Relaxed structures from a DFT study of CHCHCHCHCC adsorbed on Mo/N-terminated β-Mo2N(001)

They can include metastable forms and reference structures, such as a clean host or a free molecule. Learned potentials proposed many of the starting structures, and made any amorphous part.

A slab (C6H4Mo72N36), relaxed in rev-vdW-DF2 with the first 72 atoms held:
118
Lattice="12.0037 0 0 -3.0009 9.0027 0 0 0 27.5" pbc="T T F"
Mo 1.511 1.5 6
Mo 7.512 1.5 6
Mo -1.49 4.501 6
Mo 4.511 4.501 6
Mo 1.51 7.502 6
Mo 7.512 7.502 6
N 0.01 0 6.094
N 6.012 0 6.094
N 3.011 3.001 6.094
N 9.013 3.001 6.094
N 0.01 6.002 6.094
N 6.012 6.002 6.094
Mo 4.511 1.5 6.189
Mo 10.513 1.5 6.189
Mo 1.511 4.501 6.189
Mo 7.512 4.501 6.189
Mo -1.49 7.502 6.189
Mo 4.511 7.502 6.189
Mo 3.011 0 7.997
Mo 9.013 0 7.997
Mo 0.01 3.001 7.997
Mo 6.012 3.001 7.997
Mo 3.011 6.002 7.997
Mo 9.013 6.002 7.997
N 1.511 1.5 8.091
N 7.512 1.5 8.091
N -1.49 4.501 8.091
N 4.511 4.501 8.091
N 1.51 7.502 8.091
N 7.512 7.502 8.091
Mo 0.01 0 8.185
Mo 6.012 0 8.185
Mo 3.011 3.001 8.185
Mo 9.013 3.001 8.185
Mo 0.01 6.002 8.185
Mo 6.012 6.002 8.185
Mo 4.511 1.5 9.993
Mo 10.513 1.5 9.993
Mo 1.511 4.501 9.993
Mo 7.512 4.501 9.993
Mo -1.49 7.502 9.993
Mo 4.511 7.502 9.993
N 3.011 0 10.088
N 9.013 0 10.088
N 0.01 3.001 10.088
N 6.012 3.001 10.088
N 3.011 6.002 10.088
N 9.013 6.002 10.088
Mo 1.511 1.5 10.182
Mo 7.512 1.5 10.182
Mo -1.49 4.501 10.182
Mo 4.511 4.501 10.182
Mo 1.51 7.502 10.182
Mo 7.512 7.502 10.182
Mo 0.01 0 11.99
Mo 6.012 0 11.99
Mo 3.011 3.001 11.99
Mo 9.013 3.001 11.99
Mo 0.01 6.002 11.99
Mo 6.012 6.002 11.99
N 4.511 1.5 12.084
N 10.513 1.5 12.084
N 1.511 4.501 12.084
N 7.512 4.501 12.084
N -1.49 7.502 12.084
N 4.511 7.502 12.084
Mo 3.011 0 12.178
Mo 9.013 0 12.178
Mo 0.01 3.001 12.178
Mo 6.012 3.001 12.178
Mo 3.011 6.002 12.178
Mo 9.013 6.002 12.178
Mo 7.514 1.503 13.879
N 6.005 0.001 14.034
N 9.026 2.985 14.03
N 3.006 3.012 14.059
N 0.009 6 14.083
N 6.017 5.988 14.079
N -2.991 8.99 14.061
Mo 1.503 1.514 14.166
Mo 10.588 1.556 14.241
Mo 4.494 4.531 14.189
Mo 10.504 4.474 14.179
Mo 4.432 7.44 14.182
Mo 1.542 7.492 14.196
Mo 7.535 7.454 14.174
Mo 4.513 1.513 14.262
Mo 1.478 4.469 14.255
Mo 7.535 4.508 14.25
Mo -1.514 7.49 14.283
N 7.496 1.519 15.873
Mo 3.008 0.023 15.985
Mo 0.044 3.005 15.995
Mo 9.009 6 16.018
Mo 6.072 2.939 16.059
Mo 3.025 2.981 16.052
Mo 9.093 3.032 16.074
Mo 0.004 5.998 16.071
Mo 3.105 6.046 16.102
Mo 5.898 6.139 16.104
Mo 2.981 8.89 16.081
Mo 8.999 8.999 16.056
Mo 8.943 0.099 16.25
N 4.513 4.457 16.34
N 1.498 1.502 16.353
N -1.45 4.504 16.373
N 1.423 7.48 16.38
N 7.579 7.477 16.35
C 4.495 7.479 17.107
C 9.28 1.62 17.813
C 4.443 8.688 17.771
C 6.492 0.63 18.236
H 10.256 1.747 18.304
C 6.807 2.079 18.269
C 8.229 2.426 18.321
H 5.666 0.292 18.875
H 6.169 2.67 18.936
H 8.482 3.255 18.996

A slab (C6H4Mo72N36), relaxed in rev-vdW-DF2 with the first 72 atoms held:
118
Lattice="12.0037 0 0 -3.0009 9.0027 0 0 0 27.5" pbc="T T F"
Mo 1.511 1.5 6
Mo 7.512 1.5 6
Mo -1.49 4.501 6
Mo 4.511 4.501 6
Mo 1.51 7.502 6
Mo 7.512 7.502 6
N 0.01 0 6.094
N 6.012 0 6.094
N 3.011 3.001 6.094
N 9.013 3.001 6.094
N 0.01 6.002 6.094
N 6.012 6.002 6.094
Mo 4.511 1.5 6.189
Mo 10.513 1.5 6.189
Mo 1.511 4.501 6.189
Mo 7.512 4.501 6.189
Mo -1.49 7.502 6.189
Mo 4.511 7.502 6.189
Mo 3.011 0 7.997
Mo 9.013 0 7.997
Mo 0.01 3.001 7.997
Mo 6.012 3.001 7.997
Mo 3.011 6.002 7.997
Mo 9.013 6.002 7.997
N 1.511 1.5 8.091
N 7.512 1.5 8.091
N -1.49 4.501 8.091
N 4.511 4.501 8.091
N 1.51 7.502 8.091
N 7.512 7.502 8.091
Mo 0.01 0 8.185
Mo 6.012 0 8.185
Mo 3.011 3.001 8.185
Mo 9.013 3.001 8.185
Mo 0.01 6.002 8.185
Mo 6.012 6.002 8.185
Mo 4.511 1.5 9.993
Mo 10.513 1.5 9.993
Mo 1.511 4.501 9.993
Mo 7.512 4.501 9.993
Mo -1.49 7.502 9.993
Mo 4.511 7.502 9.993
N 3.011 0 10.088
N 9.013 0 10.088
N 0.01 3.001 10.088
N 6.012 3.001 10.088
N 3.011 6.002 10.088
N 9.013 6.002 10.088
Mo 1.511 1.5 10.182
Mo 7.512 1.5 10.182
Mo -1.49 4.501 10.182
Mo 4.511 4.501 10.182
Mo 1.51 7.502 10.182
Mo 7.512 7.502 10.182
Mo 0.01 0 11.99
Mo 6.012 0 11.99
Mo 3.011 3.001 11.99
Mo 9.013 3.001 11.99
Mo 0.01 6.002 11.99
Mo 6.012 6.002 11.99
N 4.511 1.5 12.084
N 10.513 1.5 12.084
N 1.511 4.501 12.084
N 7.512 4.501 12.084
N -1.49 7.502 12.084
N 4.511 7.502 12.084
Mo 3.011 0 12.178
Mo 9.013 0 12.178
Mo 0.01 3.001 12.178
Mo 6.012 3.001 12.178
Mo 3.011 6.002 12.178
Mo 9.013 6.002 12.178
Mo 7.515 1.502 13.921
N -2.99 8.995 14.043
N 2.992 3.016 14.062
N 9.001 2.991 14.066
N -0.016 6.011 14.076
N 6.008 5.984 14.052
Mo 7.544 7.468 14.143
N 3.016 8.989 14.051
Mo 1.521 1.511 14.155
Mo 4.506 1.468 14.192
Mo 10.546 1.522 14.241
Mo 4.453 4.534 14.165
Mo 10.461 4.482 14.216
Mo 4.452 7.446 14.241
Mo -1.551 7.451 14.247
Mo 1.499 7.553 14.201
Mo 1.506 4.53 14.255
Mo 7.573 4.556 14.263
N 7.547 1.497 15.942
Mo 9.026 0.069 15.983
Mo 0.043 3.037 15.991
Mo 6.012 2.951 16.011
Mo 3.016 6.011 16.018
Mo 6.005 6.045 16.034
Mo 9.016 6.01 16.013
Mo 9.002 8.994 16.03
Mo 5.914 0.034 16.143
Mo 3.066 0.12 16.097
Mo 3.125 2.908 16.079
Mo 0.033 6.021 16.063
Mo 9.135 2.995 16.162
N 1.445 1.526 16.288
N 4.502 4.562 16.322
N 7.534 7.486 16.326
N -1.44 4.561 16.399
N 1.492 7.454 16.402
C 4.392 1.447 17.126
C 9.473 1.128 17.745
C 5.657 1.421 17.725
H 10.46 0.857 18.175
C 6.316 2.601 18.216
C 8.971 2.289 18.406
C 7.712 2.955 18.403
H 5.642 3.328 18.691
H 7.786 3.935 18.888
H 9.702 2.823 19.031

A slab (C6H4Mo72N36), relaxed in rev-vdW-DF2 with the first 72 atoms held:
118
Lattice="12.0037 0 0 -3.0009 9.0027 0 0 0 27.5" pbc="T T F"
Mo 1.511 1.5 6
Mo 7.512 1.5 6
Mo -1.49 4.501 6
Mo 4.511 4.501 6
Mo 1.51 7.502 6
Mo 7.512 7.502 6
N 0.01 0 6.094
N 6.012 0 6.094
N 3.011 3.001 6.094
N 9.013 3.001 6.094
N 0.01 6.002 6.094
N 6.012 6.002 6.094
Mo 4.511 1.5 6.189
Mo 10.513 1.5 6.189
Mo 1.511 4.501 6.189
Mo 7.512 4.501 6.189
Mo -1.49 7.502 6.189
Mo 4.511 7.502 6.189
Mo 3.011 0 7.997
Mo 9.013 0 7.997
Mo 0.01 3.001 7.997
Mo 6.012 3.001 7.997
Mo 3.011 6.002 7.997
Mo 9.013 6.002 7.997
N 1.511 1.5 8.091
N 7.512 1.5 8.091
N -1.49 4.501 8.091
N 4.511 4.501 8.091
N 1.51 7.502 8.091
N 7.512 7.502 8.091
Mo 0.01 0 8.185
Mo 6.012 0 8.185
Mo 3.011 3.001 8.185
Mo 9.013 3.001 8.185
Mo 0.01 6.002 8.185
Mo 6.012 6.002 8.185
Mo 4.511 1.5 9.993
Mo 10.513 1.5 9.993
Mo 1.511 4.501 9.993
Mo 7.512 4.501 9.993
Mo -1.49 7.502 9.993
Mo 4.511 7.502 9.993
N 3.011 0 10.088
N 9.013 0 10.088
N 0.01 3.001 10.088
N 6.012 3.001 10.088
N 3.011 6.002 10.088
N 9.013 6.002 10.088
Mo 1.511 1.5 10.182
Mo 7.512 1.5 10.182
Mo -1.49 4.501 10.182
Mo 4.511 4.501 10.182
Mo 1.51 7.502 10.182
Mo 7.512 7.502 10.182
Mo 0.01 0 11.99
Mo 6.012 0 11.99
Mo 3.011 3.001 11.99
Mo 9.013 3.001 11.99
Mo 0.01 6.002 11.99
Mo 6.012 6.002 11.99
N 4.511 1.5 12.084
N 10.513 1.5 12.084
N 1.511 4.501 12.084
N 7.512 4.501 12.084
N -1.49 7.502 12.084
N 4.511 7.502 12.084
Mo 3.011 0 12.178
Mo 9.013 0 12.178
Mo 0.01 3.001 12.178
Mo 6.012 3.001 12.178
Mo 3.011 6.002 12.178
Mo 9.013 6.002 12.178
Mo -1.494 4.516 13.843
N 5.98 6.027 14.048
N -2.976 8.973 14.045
N 5.999 0.03 14.078
N 3.01 2.994 14.057
N 9.031 3.002 14.127
N 0.021 5.988 14.056
Mo 7.448 7.538 14.147
Mo 1.544 1.465 14.153
Mo 7.508 1.569 14.242
Mo 4.517 4.507 14.159
Mo 7.496 4.471 14.177
Mo 1.477 7.491 14.213
Mo 10.493 1.448 14.253
Mo 4.471 1.468 14.255
Mo 1.557 4.554 14.257
Mo -1.42 7.54 14.256
Mo 4.5 7.536 14.257
N -1.454 4.518 15.821
Mo -0.047 2.973 15.918
Mo 9.002 5.924 15.934
Mo 3.024 0.006 16.012
Mo 2.99 2.993 16.044
Mo 3.018 6.037 16.01
Mo -2.959 8.992 16.029
Mo 6.02 8.989 16.014
Mo 6.03 0.015 16.069
Mo 6.085 3.115 16.105
Mo 6.118 5.889 16.064
Mo 0.043 5.989 16.123
N 1.523 1.477 16.332
Mo 9.041 2.964 16.257
N 4.447 4.521 16.293
N 7.509 7.548 16.306
N 7.496 1.442 16.432
N 1.531 7.537 16.407
C 7.456 4.527 17.071
C 10.673 2.706 17.744
C 8.678 4.531 17.706
H 10.894 1.725 18.194
C 9.606 5.49 18.182
C -0.576 3.787 18.279
C -0.978 5.175 18.318
H 9.236 6.373 18.72
H 0.323 3.55 18.865
H -0.398 5.825 18.983

A slab (C6H4Mo72N36), relaxed in rev-vdW-DF2 with the first 72 atoms held:
118
Lattice="12.0037 0 0 -3.0009 9.0027 0 0 0 27.5" pbc="T T F"
Mo 1.511 1.5 6
Mo 7.512 1.5 6
Mo -1.49 4.501 6
Mo 4.511 4.501 6
Mo 1.51 7.502 6
Mo 7.512 7.502 6
N 0.01 0 6.094
N 6.012 0 6.094
N 3.011 3.001 6.094
N 9.013 3.001 6.094
N 0.01 6.002 6.094
N 6.012 6.002 6.094
Mo 4.511 1.5 6.189
Mo 10.513 1.5 6.189
Mo 1.511 4.501 6.189
Mo 7.512 4.501 6.189
Mo -1.49 7.502 6.189
Mo 4.511 7.502 6.189
Mo 3.011 0 7.997
Mo 9.013 0 7.997
Mo 0.01 3.001 7.997
Mo 6.012 3.001 7.997
Mo 3.011 6.002 7.997
Mo 9.013 6.002 7.997
N 1.511 1.5 8.091
N 7.512 1.5 8.091
N -1.49 4.501 8.091
N 4.511 4.501 8.091
N 1.51 7.502 8.091
N 7.512 7.502 8.091
Mo 0.01 0 8.185
Mo 6.012 0 8.185
Mo 3.011 3.001 8.185
Mo 9.013 3.001 8.185
Mo 0.01 6.002 8.185
Mo 6.012 6.002 8.185
Mo 4.511 1.5 9.993
Mo 10.513 1.5 9.993
Mo 1.511 4.501 9.993
Mo 7.512 4.501 9.993
Mo -1.49 7.502 9.993
Mo 4.511 7.502 9.993
N 3.011 0 10.088
N 9.013 0 10.088
N 0.01 3.001 10.088
N 6.012 3.001 10.088
N 3.011 6.002 10.088
N 9.013 6.002 10.088
Mo 1.511 1.5 10.182
Mo 7.512 1.5 10.182
Mo -1.49 4.501 10.182
Mo 4.511 4.501 10.182
Mo 1.51 7.502 10.182
Mo 7.512 7.502 10.182
Mo 0.01 0 11.99
Mo 6.012 0 11.99
Mo 3.011 3.001 11.99
Mo 9.013 3.001 11.99
Mo 0.01 6.002 11.99
Mo 6.012 6.002 11.99
N 4.511 1.5 12.084
N 10.513 1.5 12.084
N 1.511 4.501 12.084
N 7.512 4.501 12.084
N -1.49 7.502 12.084
N 4.511 7.502 12.084
Mo 3.011 0 12.178
Mo 9.013 0 12.178
Mo 0.01 3.001 12.178
Mo 6.012 3.001 12.178
Mo 3.011 6.002 12.178
Mo 9.013 6.002 12.178
Mo 1.506 1.516 13.843
N 8.981 3.026 14.049
N 0.024 5.971 14.045
N 0.028 0.001 14.126
N 3.022 2.987 14.057
Mo 10.448 4.537 14.146
N 6 6.031 14.078
N 3.009 8.996 14.057
Mo 7.518 1.506 14.16
Mo 10.496 1.469 14.176
Mo 4.478 4.49 14.212
Mo 1.544 7.466 14.153
Mo 7.508 7.571 14.241
Mo 4.557 1.552 14.257
Mo 1.582 4.538 14.255
Mo 7.501 4.535 14.257
Mo -1.511 7.449 14.253
Mo 4.471 7.471 14.255
N 1.547 1.517 15.821
Mo -0.001 2.923 15.934
Mo -0.048 8.974 15.917
Mo 6.018 3.035 16.009
Mo 0.042 5.988 16.029
Mo 3.024 6.007 16.012
Mo 9.021 5.987 16.015
Mo 2.989 8.994 16.044
Mo 9.085 0.113 16.105
Mo 9.117 2.886 16.064
Mo 3.043 2.987 16.124
Mo 6.029 6.015 16.069
N 7.447 1.518 16.294
N -1.494 4.545 16.306
N 1.523 7.477 16.331
Mo -2.964 8.966 16.255
N 4.532 4.535 16.407
N 7.495 7.443 16.431
C 10.456 1.527 17.07
C -0.325 1.531 17.706
C -1.332 8.709 17.744
C 0.602 2.491 18.182
H -1.112 7.729 18.195
C 2.423 0.786 18.279
C 2.022 2.175 18.316
H 0.231 3.372 18.72
H 3.32 0.548 18.868
H 2.602 2.823 18.983

A slab (C6H4Mo72N36), relaxed in rev-vdW-DF2 with the first 72 atoms held:
118
Lattice="12.0037 0 0 -3.0009 9.0027 0 0 0 27.5" pbc="T T F"
Mo 1.511 1.5 6
Mo 7.512 1.5 6
Mo -1.49 4.501 6
Mo 4.511 4.501 6
Mo 1.51 7.502 6
Mo 7.512 7.502 6
N 0.01 0 6.094
N 6.012 0 6.094
N 3.011 3.001 6.094
N 9.013 3.001 6.094
N 0.01 6.002 6.094
N 6.012 6.002 6.094
Mo 4.511 1.5 6.189
Mo 10.513 1.5 6.189
Mo 1.511 4.501 6.189
Mo 7.512 4.501 6.189
Mo -1.49 7.502 6.189
Mo 4.511 7.502 6.189
Mo 3.011 0 7.997
Mo 9.013 0 7.997
Mo 0.01 3.001 7.997
Mo 6.012 3.001 7.997
Mo 3.011 6.002 7.997
Mo 9.013 6.002 7.997
N 1.511 1.5 8.091
N 7.512 1.5 8.091
N -1.49 4.501 8.091
N 4.511 4.501 8.091
N 1.51 7.502 8.091
N 7.512 7.502 8.091
Mo 0.01 0 8.185
Mo 6.012 0 8.185
Mo 3.011 3.001 8.185
Mo 9.013 3.001 8.185
Mo 0.01 6.002 8.185
Mo 6.012 6.002 8.185
Mo 4.511 1.5 9.993
Mo 10.513 1.5 9.993
Mo 1.511 4.501 9.993
Mo 7.512 4.501 9.993
Mo -1.49 7.502 9.993
Mo 4.511 7.502 9.993
N 3.011 0 10.088
N 9.013 0 10.088
N 0.01 3.001 10.088
N 6.012 3.001 10.088
N 3.011 6.002 10.088
N 9.013 6.002 10.088
Mo 1.511 1.5 10.182
Mo 7.512 1.5 10.182
Mo -1.49 4.501 10.182
Mo 4.511 4.501 10.182
Mo 1.51 7.502 10.182
Mo 7.512 7.502 10.182
Mo 0.01 0 11.99
Mo 6.012 0 11.99
Mo 3.011 3.001 11.99
Mo 9.013 3.001 11.99
Mo 0.01 6.002 11.99
Mo 6.012 6.002 11.99
N 4.511 1.5 12.084
N 10.513 1.5 12.084
N 1.511 4.501 12.084
N 7.512 4.501 12.084
N -1.49 7.502 12.084
N 4.511 7.502 12.084
Mo 3.011 0 12.178
Mo 9.013 0 12.178
Mo 0.01 3.001 12.178
Mo 6.012 3.001 12.178
Mo 3.011 6.002 12.178
Mo 9.013 6.002 12.178
Mo 7.523 1.502 13.971
N 3.002 3.01 14.046
N 9.016 3.001 14.044
N 5.997 0.007 14.05
N 0.013 6.002 14.067
N 6.03 5.992 14.062
N -2.982 8.991 14.065
Mo 1.482 1.49 14.153
Mo 4.499 1.494 14.249
Mo 10.56 1.558 14.239
Mo 1.522 4.508 14.216
Mo 4.484 4.546 14.154
Mo 10.494 4.482 14.2
Mo 1.573 7.486 14.202
Mo 4.455 7.473 14.184
Mo 7.579 7.47 14.17
Mo 7.577 4.516 14.255
Mo -1.512 7.481 14.277
Mo 6.01 3.013 15.92
Mo 3.06 0.016 15.98
N 7.482 1.591 16.001
Mo 0.006 2.977 16.034
Mo 3.036 2.998 16.032
Mo 9.009 6.032 16.024
Mo 5.924 8.961 15.969
Mo 9.119 2.965 16.124
Mo 0.049 6.004 16.052
Mo 3.098 6.052 16.086
Mo 5.897 6.052 16.07
Mo 11.863 0.168 16.176
Mo 3.042 8.928 16.151
N 1.58 1.478 16.264
N 4.506 4.453 16.307
N -1.457 4.559 16.345
N 7.536 7.491 16.309
N 1.466 7.489 16.405
C 4.483 7.379 17.073
C 11.297 1.628 17.689
C 4.461 8.604 17.731
H 0.223 2.075 18.14
C 8.662 0.257 18.165
C 10.13 2.238 18.317
C 8.859 1.674 18.436
H 6.459 8.612 18.559
H 10.287 3.195 18.832
H 8.056 2.262 18.894
